Relaxed structures from a DFT study of these cases, among others:
- the reaction Al(C2H5)* + F* + C2H6(g) → Al(C2H5)2* + HF(g) at a top Al atom (originally bonded to 3 F and 3 O) on fluorinated α-Al2O3(0001), with 10.2 F per nm²
- the reaction Al(C2H5)2* + F* → Al vacancy + AlF(C2H5)2(g) at a top Al atom (originally bonded to 3 F and 3 O) on fluorinated α-Al2O3(0001), with 10.2 F per nm²
- the reaction Al* + 3 F* → Al vacancy + AlF3(g) at a top Al atom (originally bonded to 3 F and 3 O) on fluorinated α-Al2O3(0001), with 10.2 F per nm²
- the reaction Al* + 3 F* + 2 C2H6(g) → Al vacancy + AlF(C2H5)2(g) + 2 HF(g) at a top Al atom (originally bonded to 3 F and 3 O) on fluorinated α-Al2O3(0001), with 10.2 F per nm²
- gaseous AlF(C2H5)2
- the reaction Al(C2H5)* + F* + Zn(C2H5)2(g) → Al(C2H5)2* + ZnF(C2H5)(g) at a top Al atom (originally bonded to 3 F and 3 O) on fluorinated α-Al2O3(0001), with 10.2 F per nm²
- the reaction Al* + 3 F* + 2 Zn(C2H5)2(g) → Al vacancy + AlF(C2H5)2(g) + 2 ZnF(C2H5)(g) at a top Al atom (originally bonded to 3 F and 3 O) on fluorinated α-Al2O3(0001), with 10.2 F per nm²
- a top Al atom (originally bonded to 3 F and 3 O) carrying 1 C2H5 (the surface has 1 F fewer) on fluorinated α-Al2O3(0001), with 10.2 F per nm²

They can include metastable forms and reference structures, such as a clean host or a free molecule. Learned potentials proposed many of the starting structures, and made any amorphous part.

A slab (Al56C4F26H10O70), relaxed in r2SCAN+rVV10 with the first 42 atoms held:
166
Lattice="12.5758 0 0 -6.2879 10.891 0 0 0 30" pbc="T T F"
F 8.126 1.446 6.001
F 3.639 3.002 6.001
F -0.848 4.56 6
F 7.23 6.113 6.001
F 2.74 7.672 6
F -1.755 9.225 6
F 6.331 10.783 6
Al 0.031 0.167 7.603
Al 8.114 1.724 7.604
Al 3.624 3.28 7.603
Al -0.867 4.836 7.604
Al 7.217 6.391 7.604
Al 2.726 7.947 7.604
Al -1.766 9.503 7.603
F 8.436 0.029 8.319
F 3.944 1.584 8.319
F -0.547 3.14 8.318
F 7.538 4.697 8.318
F 3.046 6.253 8.318
F -1.445 7.808 8.318
F 6.639 9.364 8.318
O 11.106 0.622 8.385
O 1.325 1.072 8.357
O 6.614 2.178 8.385
O 9.409 2.628 8.357
O 2.123 3.734 8.385
O 4.918 4.184 8.357
O -2.368 5.29 8.385
O 0.427 5.74 8.357
O 5.716 6.846 8.385
O -4.065 7.295 8.357
O 1.225 8.402 8.385
O 4.02 8.852 8.357
O -3.267 9.957 8.384
O -0.472 10.407 8.357
Al 5.508 1.033 9.221
Al 1.017 2.589 9.221
Al 9.102 4.145 9.221
Al 4.61 5.701 9.221
Al 0.118 7.257 9.221
Al -4.372 8.813 9.221
Al 3.712 10.369 9.221
Al 2.662 0.473 9.546
Al 10.748 2.024 9.542
Al 1.77 5.136 9.536
Al -2.731 6.692 9.541
Al 5.364 8.253 9.541
Al 0.867 9.808 9.539
Al 6.249 3.579 9.551
O 4.296 0.111 10.467
O 6.816 0.517 10.488
O 9.607 0.905 10.473
O -0.21 1.672 10.459
O 2.323 2.088 10.481
O 5.117 2.452 10.48
O 7.879 3.224 10.478
O 10.4 3.64 10.49
O 0.629 4.017 10.461
O 3.389 4.782 10.461
O 5.922 5.194 10.486
O 8.709 5.566 10.476
O -1.099 6.331 10.466
O 1.425 6.752 10.486
O 4.226 7.126 10.464
O 6.991 7.884 10.467
O -3.063 8.296 10.484
O -0.268 8.682 10.468
O 2.495 9.445 10.47
O 5.014 9.869 10.487
O -4.759 10.235 10.462
Al 0.019 0.019 11.311
Al 8.085 1.565 11.29
Al 3.599 3.12 11.319
Al -0.883 4.67 11.279
Al 7.198 6.233 11.306
Al 2.721 7.789 11.286
Al -1.789 9.351 11.283
Al 0.89 2.595 11.811
Al 8.958 4.15 11.827
Al 4.483 5.692 11.811
Al -0.001 7.248 11.8
Al -4.498 8.818 11.822
Al 3.601 10.37 11.815
Al 5.347 1.042 11.857
O 1.078 0.963 12.617
O 6.678 2.043 12.642
O -0.624 3.261 12.641
O 2.175 3.624 12.632
O 4.69 4.055 12.618
O -2.327 5.2 12.639
O 0.214 5.6 12.644
O 2.975 6.365 12.647
O 5.769 6.733 12.619
O -1.491 7.924 12.641
O 1.283 8.284 12.618
O 6.548 9.472 12.6
O -3.182 9.843 12.598
O 8.378 0.13 12.665
O 11.146 0.509 12.659
O 3.834 1.665 12.679
O 9.195 2.494 12.669
O 7.465 4.795 12.707
O 8.303 7.143 12.666
O 3.798 8.707 12.655
O -0.682 10.276 12.684
Al 5.452 8.359 13.549
Al 0.945 9.869 13.517
Al 10.829 2.114 13.581
Al 6.247 3.651 13.638
Al 1.853 5.223 13.568
Al -2.633 6.833 13.557
Al 2.612 0.533 13.653
Al 8.006 1.567 13.875
Al 3.518 3.085 13.925
Al -0.979 4.7 13.856
Al 7.063 6.236 13.905
Al 2.597 7.771 13.883
Al -1.898 9.352 13.866
Al 6.252 10.88 13.943
F 6.902 0.37 14.663
F 5.067 2.724 14.721
O 10.505 3.573 14.711
O 1.469 6.647 14.723
O 6.769 7.765 14.733
O -2.991 8.216 14.724
O 5.061 9.744 14.721
O -4.792 10.418 14.74
F -2.239 10.829 14.731
O -0.454 1.531 14.777
O 2.383 2.004 14.771
O 7.623 3.061 14.782
F 0.553 4.124 14.817
O 3.16 4.643 14.755
O 5.963 5.125 14.762
O -1.316 6.201 14.761
F 4.126 7.235 14.836
F -0.338 8.832 14.807
O 2.249 9.286 14.771
F 8.607 5.629 15.018
O 9.369 1.101 15.07
Al 8.972 3.938 15.369
Al -4.535 8.808 15.417
Al 3.56 10.263 15.39
Al 0.869 2.412 15.495
Al 4.448 5.537 15.509
Al -0.025 7.129 15.482
Al 8.888 1.326 16.838
H 6.045 2.728 16.934
F 9.179 3.148 16.938
F 0.711 2.631 17.121
F 4.423 5.775 17.133
F -0.016 7.371 17.103
F -4.561 8.772 17.072
H 6.66 0.276 17.256
H 4.569 9.789 17.287
C 3.745 10.507 17.429
H 11.472 1.308 17.652
C 7.208 1.079 17.763
C 6.314 2.318 17.907
H 3.023 9.982 18.058
C 10.702 0.786 18.225
H 5.383 2.078 18.426
H 6.805 3.111 18.476
H 9.994 1.543 18.617
H 7.44 0.672 18.757
H 11.166 0.411 19.136

A slab (Al56C4F26H10O70), relaxed in r2SCAN+rVV10 with the first 42 atoms held:
166
Lattice="12.5758 0 0 -6.2879 10.891 0 0 0 30" pbc="T T F"
F 8.126 1.446 6.001
F 3.639 3.002 6.001
F -0.848 4.56 6
F 7.23 6.113 6.001
F 2.74 7.672 6
F -1.755 9.225 6
F 6.331 10.783 6
Al 0.031 0.167 7.603
Al 8.114 1.724 7.604
Al 3.624 3.28 7.603
Al -0.867 4.836 7.604
Al 7.217 6.391 7.604
Al 2.726 7.947 7.604
Al -1.766 9.503 7.603
F 8.436 0.029 8.319
F 3.944 1.584 8.319
F -0.547 3.14 8.318
F 7.538 4.697 8.318
F 3.046 6.253 8.318
F -1.445 7.808 8.318
F 6.639 9.364 8.318
O 11.106 0.622 8.385
O 1.325 1.072 8.357
O 6.614 2.178 8.385
O 9.409 2.628 8.357
O 2.123 3.734 8.385
O 4.918 4.184 8.357
O -2.368 5.29 8.385
O 0.427 5.74 8.357
O 5.716 6.846 8.385
O -4.065 7.295 8.357
O 1.225 8.402 8.385
O 4.02 8.852 8.357
O -3.267 9.957 8.384
O -0.472 10.407 8.357
Al 5.508 1.033 9.221
Al 1.017 2.589 9.221
Al 9.102 4.145 9.221
Al 4.61 5.701 9.221
Al 0.118 7.257 9.221
Al -4.372 8.813 9.221
Al 3.712 10.369 9.221
Al 2.661 0.472 9.548
Al 10.751 2.025 9.54
Al 1.77 5.136 9.537
Al -2.731 6.692 9.541
Al 5.364 8.252 9.542
Al 0.867 9.808 9.538
Al 6.247 3.58 9.55
O 4.295 0.111 10.468
O 6.816 0.519 10.485
O 9.61 0.903 10.467
O -0.21 1.669 10.461
O 2.323 2.087 10.483
O 5.115 2.453 10.481
O 7.876 3.226 10.47
O 10.401 3.64 10.484
O 0.629 4.016 10.461
O 3.389 4.783 10.463
O 5.921 5.194 10.488
O 8.707 5.566 10.475
O -1.097 6.332 10.463
O 1.426 6.753 10.488
O 4.227 7.127 10.468
O 6.99 7.885 10.468
O -3.063 8.296 10.483
O -0.266 8.684 10.47
O 2.497 9.443 10.471
O 5.014 9.868 10.49
O -4.76 10.235 10.466
Al 0.019 0.018 11.317
Al 8.089 1.568 11.27
Al 3.597 3.122 11.324
Al -0.884 4.669 11.276
Al 7.196 6.234 11.306
Al 2.722 7.787 11.291
Al -1.789 9.35 11.283
Al 0.89 2.593 11.815
Al 8.958 4.153 11.825
Al 4.484 5.691 11.815
Al 0.001 7.247 11.8
Al -4.499 8.818 11.825
Al 3.602 10.368 11.811
Al 5.344 1.044 11.857
O 8.371 0.13 12.646
O 1.079 0.96 12.622
O 6.67 2.053 12.641
O 9.188 2.498 12.645
O -0.627 3.256 12.635
O 2.176 3.623 12.635
O 4.69 4.055 12.626
O -2.322 5.199 12.627
O 0.217 5.6 12.642
O 5.771 6.732 12.624
O -1.49 7.922 12.64
O 1.287 8.287 12.623
O 6.547 9.472 12.611
O -3.181 9.843 12.6
O 11.142 0.502 12.666
O 3.835 1.665 12.688
O 7.464 4.789 12.71
O 2.976 6.368 12.651
O 8.303 7.141 12.662
O 3.803 8.711 12.668
O -0.681 10.277 12.685
Al 0.947 9.873 13.511
Al 10.818 2.109 13.585
Al 1.853 5.223 13.573
Al -2.634 6.825 13.556
Al 5.456 8.356 13.563
Al 2.614 0.532 13.663
Al 6.247 3.654 13.65
Al 8.005 1.581 13.832
Al -0.978 4.692 13.846
Al 3.517 3.084 13.934
Al 7.073 6.234 13.905
Al 2.602 7.776 13.893
Al -1.896 9.348 13.864
Al 6.261 10.882 13.954
F 6.913 0.38 14.652
F 5.069 2.729 14.738
O 10.501 3.569 14.693
O 1.472 6.654 14.729
O 6.776 7.762 14.737
O -2.985 8.211 14.718
O -4.785 10.411 14.75
F -2.232 10.825 14.734
O -0.454 1.532 14.776
O 2.377 2.005 14.781
O 7.641 3.044 14.813
F 0.557 4.129 14.801
O 3.164 4.646 14.759
O 5.975 5.123 14.768
O -1.317 6.189 14.756
F 4.13 7.233 14.844
F -0.331 8.823 14.801
O 2.262 9.304 14.777
O 5.072 9.746 14.757
O 9.372 1.126 14.991
F 8.623 5.63 14.978
Al 3.567 10.308 15.344
Al 8.993 3.94 15.417
Al -4.524 8.799 15.425
Al 0.86 2.416 15.508
Al 4.456 5.534 15.512
Al -0.031 7.117 15.482
Al 8.73 1.513 16.696
H 0.378 10.008 16.826
F 3.48 10.873 17.038
H 6.267 1.621 17.144
F 0.675 2.71 17.116
F 4.461 5.738 17.141
F -0.057 7.317 17.108
F -4.497 8.706 17.076
H 10.193 4.103 17.243
C 9.282 3.486 17.375
H 7.866 5.177 17.464
C 7.092 1.097 17.64
C 0.473 10.498 17.793
H 9.725 2.788 18.111
C 8.163 4.309 18.063
H 7.265 3.717 18.216
H -0.473 10.352 18.317
H 1.241 9.962 18.352
H 7.163 1.55 18.638
H 8.497 4.701 19.022

A slab (Al56C4F26H10O70), relaxed in r2SCAN+rVV10 with the first 42 atoms held:
166
Lattice="12.5758 0 0 -6.2879 10.891 0 0 0 30" pbc="T T F"
F 8.126 1.446 6.001
F 3.639 3.002 6.001
F -0.848 4.56 6
F 7.23 6.113 6.001
F 2.74 7.672 6
F -1.755 9.225 6
F 6.331 10.783 6
Al 0.031 0.167 7.603
Al 8.114 1.724 7.604
Al 3.624 3.28 7.603
Al -0.867 4.836 7.604
Al 7.217 6.391 7.604
Al 2.726 7.947 7.604
Al -1.766 9.503 7.603
F 8.436 0.029 8.319
F 3.944 1.584 8.319
F -0.547 3.14 8.318
F 7.538 4.697 8.318
F 3.046 6.253 8.318
F -1.445 7.808 8.318
F 6.639 9.364 8.318
O 11.106 0.622 8.385
O 1.325 1.072 8.357
O 6.614 2.178 8.385
O 9.409 2.628 8.357
O 2.123 3.734 8.385
O 4.918 4.184 8.357
O -2.368 5.29 8.385
O 0.427 5.74 8.357
O 5.716 6.846 8.385
O -4.065 7.295 8.357
O 1.225 8.402 8.385
O 4.02 8.852 8.357
O -3.267 9.957 8.384
O -0.472 10.407 8.357
Al 5.508 1.033 9.221
Al 1.017 2.589 9.221
Al 9.102 4.145 9.221
Al 4.61 5.701 9.221
Al 0.118 7.257 9.221
Al -4.372 8.813 9.221
Al 3.712 10.369 9.221
Al 2.664 0.475 9.545
Al 10.745 2.03 9.546
Al -2.718 6.689 9.538
Al 5.365 8.253 9.534
Al 0.866 9.818 9.536
Al 6.251 3.57 9.559
Al 1.754 5.129 9.551
O 4.295 0.116 10.475
O 6.807 0.536 10.487
O 9.609 0.9 10.458
O -0.205 1.673 10.45
O 2.324 2.078 10.483
O 5.104 2.482 10.518
O 7.872 3.23 10.462
O 10.409 3.643 10.482
O 0.628 4.011 10.483
O 3.384 4.77 10.483
O 5.908 5.209 10.495
O 8.726 5.564 10.461
O -1.089 6.334 10.464
O 1.452 6.75 10.507
O 4.208 7.124 10.476
O 6.976 7.856 10.483
O -3.064 8.3 10.484
O -0.258 8.684 10.473
O 2.492 9.454 10.451
O 5.019 9.848 10.47
O -4.762 10.221 10.453
Al 0.009 0.02 11.26
Al 8.098 1.576 11.312
Al -0.892 4.666 11.329
Al 7.245 6.194 11.302
Al 2.704 7.844 11.289
Al -1.776 9.349 11.283
Al 3.554 3.105 11.372
Al 4.476 5.702 11.702
Al 8.982 4.131 11.839
Al -0.004 7.232 11.818
Al -4.496 8.795 11.804
Al 3.59 10.387 11.811
Al 5.382 1.053 11.863
Al 0.847 2.591 11.856
O 8.351 0.12 12.607
O 11.184 0.494 12.584
O 1.103 0.926 12.603
O 9.191 2.5 12.621
O -2.311 5.187 12.637
O 0.215 5.603 12.636
O 8.288 7.142 12.643
O -1.505 7.919 12.642
O 1.301 8.273 12.627
O 3.784 8.696 12.636
O 6.564 9.44 12.602
O -3.195 9.837 12.604
O 3.855 1.686 12.697
O 6.685 2.053 12.667
O -0.651 3.231 12.685
O 2.174 3.565 12.679
O 4.692 4.184 12.748
O 7.463 4.805 12.659
O 5.67 6.691 12.733
O -0.681 10.275 12.691
O 3.072 6.269 12.827
Al 0.965 9.9 13.537
Al 2.663 0.511 13.552
Al -2.64 6.791 13.587
Al 5.444 8.352 13.577
Al 10.777 2.076 13.727
Al 6.333 3.617 13.705
Al 1.732 5.154 13.706
Al 6.178 10.84 13.806
Al 8.081 1.584 13.914
Al -0.989 4.654 13.932
Al 7.145 6.228 13.923
Al 2.576 7.808 13.933
Al -1.869 9.319 13.865
Al 3.462 3.021 14.054
Al 4.432 5.562 14.276
F 6.953 0.39 14.678
F 5.077 2.715 14.728
O 6.804 7.774 14.728
O -3.008 8.232 14.714
O 5.067 9.723 14.688
F -2.257 10.792 14.715
O 9.567 1.09 14.755
O -0.398 1.432 14.789
O 7.69 3.078 14.798
O 10.474 3.57 14.786
F 0.539 4.271 14.78
O 3.118 4.595 14.819
O 6.028 5.126 14.766
F 8.674 5.686 14.834
O -1.32 6.22 14.756
O 1.464 6.693 14.76
F 4.155 7.261 14.844
F -0.33 8.835 14.813
O 2.287 9.34 14.79
O -4.855 10.487 14.825
O 2.436 1.865 14.876
Al 3.6 10.39 15.34
Al -4.526 8.791 15.434
Al 8.972 3.969 15.55
Al -0.041 7.114 15.522
Al 1.066 1.215 15.67
H -0.751 3.26 16.996
F 4.069 10.651 17.013
F -0.06 7.37 17.139
F -4.516 8.939 17.078
F 8.928 4.23 17.167
F 0.596 0.8 17.272
H 5.575 8.216 17.598
C -0.713 3.317 18.089
Al 11.59 0.38 18.265
H 0.338 3.284 18.39
H -1.095 4.304 18.358
H 9.986 2.333 18.501
H 4.101 8.347 18.559
C 5.192 8.353 18.613
C 11.046 2.188 18.742
H 5.493 7.472 19.184
C 5.725 9.65 19.246
H 6.813 9.581 19.346
H 11.097 2.293 19.833
H 5.342 9.741 20.269

A slab (Al56C4F26H10O70), relaxed in r2SCAN+rVV10 with the first 42 atoms held:
166
Lattice="12.5758 0 0 -6.2879 10.891 0 0 0 30" pbc="T T F"
F 8.126 1.446 6.001
F 3.639 3.002 6.001
F -0.848 4.56 6
F 7.23 6.113 6.001
F 2.74 7.672 6
F -1.755 9.225 6
F 6.331 10.783 6
Al 0.031 0.167 7.603
Al 8.114 1.724 7.604
Al 3.624 3.28 7.603
Al -0.867 4.836 7.604
Al 7.217 6.391 7.604
Al 2.726 7.947 7.604
Al -1.766 9.503 7.603
F 8.436 0.029 8.319
F 3.944 1.584 8.319
F -0.547 3.14 8.318
F 7.538 4.697 8.318
F 3.046 6.253 8.318
F -1.445 7.808 8.318
F 6.639 9.364 8.318
O 11.106 0.622 8.385
O 1.325 1.072 8.357
O 6.614 2.178 8.385
O 9.409 2.628 8.357
O 2.123 3.734 8.385
O 4.918 4.184 8.357
O -2.368 5.29 8.385
O 0.427 5.74 8.357
O 5.716 6.846 8.385
O -4.065 7.295 8.357
O 1.225 8.402 8.385
O 4.02 8.852 8.357
O -3.267 9.957 8.384
O -0.472 10.407 8.357
Al 5.508 1.033 9.221
Al 1.017 2.589 9.221
Al 9.102 4.145 9.221
Al 4.61 5.701 9.221
Al 0.118 7.257 9.221
Al -4.372 8.813 9.221
Al 3.712 10.369 9.221
Al 2.672 0.48 9.54
Al 10.748 2.034 9.537
Al -2.725 6.69 9.539
Al 5.357 8.244 9.535
Al 0.87 9.808 9.539
Al 6.249 3.58 9.551
Al 1.763 5.132 9.554
O 4.296 0.104 10.477
O 6.815 0.522 10.49
O 9.613 0.901 10.463
O -0.205 1.675 10.456
O 2.326 2.083 10.49
O 5.12 2.45 10.483
O 7.879 3.227 10.459
O 10.413 3.646 10.484
O 0.623 4.011 10.487
O 3.383 4.778 10.47
O 5.912 5.196 10.474
O 8.716 5.576 10.477
O -1.107 6.339 10.471
O 1.42 6.753 10.488
O 4.222 7.123 10.468
O 6.99 7.887 10.457
O -3.062 8.309 10.483
O -0.264 8.685 10.477
O 2.497 9.439 10.463
O 5.024 9.858 10.48
O -4.751 10.238 10.463
Al 0.024 0.026 11.259
Al 8.091 1.575 11.295
Al 3.603 3.124 11.341
Al -0.893 4.685 11.325
Al 7.186 6.224 11.296
Al 2.712 7.774 11.296
Al -1.773 9.345 11.281
Al 0.889 2.61 11.842
Al 8.952 4.168 11.824
Al 4.462 5.681 11.829
Al -0.004 7.24 11.824
Al -4.482 8.801 11.777
Al 3.586 10.359 11.787
Al 5.386 1.054 11.852
O 8.385 0.141 12.631
O 11.187 0.496 12.591
O 1.079 0.949 12.634
O 9.196 2.523 12.606
O 4.695 4.052 12.632
O 7.433 4.807 12.635
O 0.203 5.602 12.636
O 5.773 6.731 12.619
O 1.282 8.3 12.637
O 3.796 8.705 12.631
O 6.589 9.444 12.623
O -3.201 9.838 12.635
O 3.863 1.668 12.67
O 6.7 2.046 12.661
O -0.637 3.215 12.702
O 2.187 3.599 12.664
O -2.3 5.139 12.668
O 2.957 6.358 12.669
O 8.306 7.186 12.651
O -1.514 7.916 12.664
O -0.668 10.285 12.7
Al 2.684 0.566 13.549
Al 10.751 2.074 13.497
Al 5.417 8.312 13.514
Al 0.985 9.904 13.533
Al -2.654 6.75 13.61
Al 6.279 3.654 13.658
Al 1.803 5.198 13.658
Al 6.194 10.852 13.835
Al 8.071 1.627 13.907
Al 7.111 6.197 13.885
Al 2.598 7.779 13.898
Al -1.834 9.338 13.861
Al 3.511 3.095 13.975
Al -0.961 4.644 13.958
F 7.013 0.403 14.703
O 9.649 1.123 14.73
F 5.085 2.728 14.735
F 8.697 5.745 14.658
O 5.093 9.689 14.661
F -2.248 10.802 14.723
O 2.438 1.924 14.798
O 7.702 3.137 14.764
F 0.587 4.279 14.752
O 3.185 4.65 14.788
O 5.991 5.135 14.761
O -1.304 6.206 14.773
O 1.491 6.693 14.765
F 4.164 7.242 14.801
O 6.77 7.739 14.761
O -2.954 8.248 14.779
F -0.311 8.848 14.815
O 2.31 9.328 14.783
O -4.838 10.508 14.815
O -0.432 1.395 14.931
O 10.518 3.476 14.911
Al -4.533 8.821 15.057
Al 3.631 10.344 15.3
Al 4.48 5.546 15.513
Al -0.017 7.119 15.514
Al 1.167 1.319 15.811
Al 8.927 3.879 15.79
Al 10.796 2.014 16.24
F 10.516 0.126 16.806
H 0.65 2.916 16.834
H -0.974 4.876 16.989
F 8.866 5.061 16.962
H 8.596 1.321 17.071
F 4.457 5.838 17.127
F -0.05 7.443 17.12
H 7.961 2.852 17.214
F 1.426 0.561 17.263
C 8.936 2.338 17.29
C -0.327 2.806 17.385
C -0.593 4.263 17.807
H 0.302 4.75 18.196
H -0.058 2.219 18.265
H -1.349 4.302 18.588
C 9.288 2.44 18.783
H 10.231 1.946 19.027
H 9.364 3.482 19.086
H 8.513 1.973 19.393
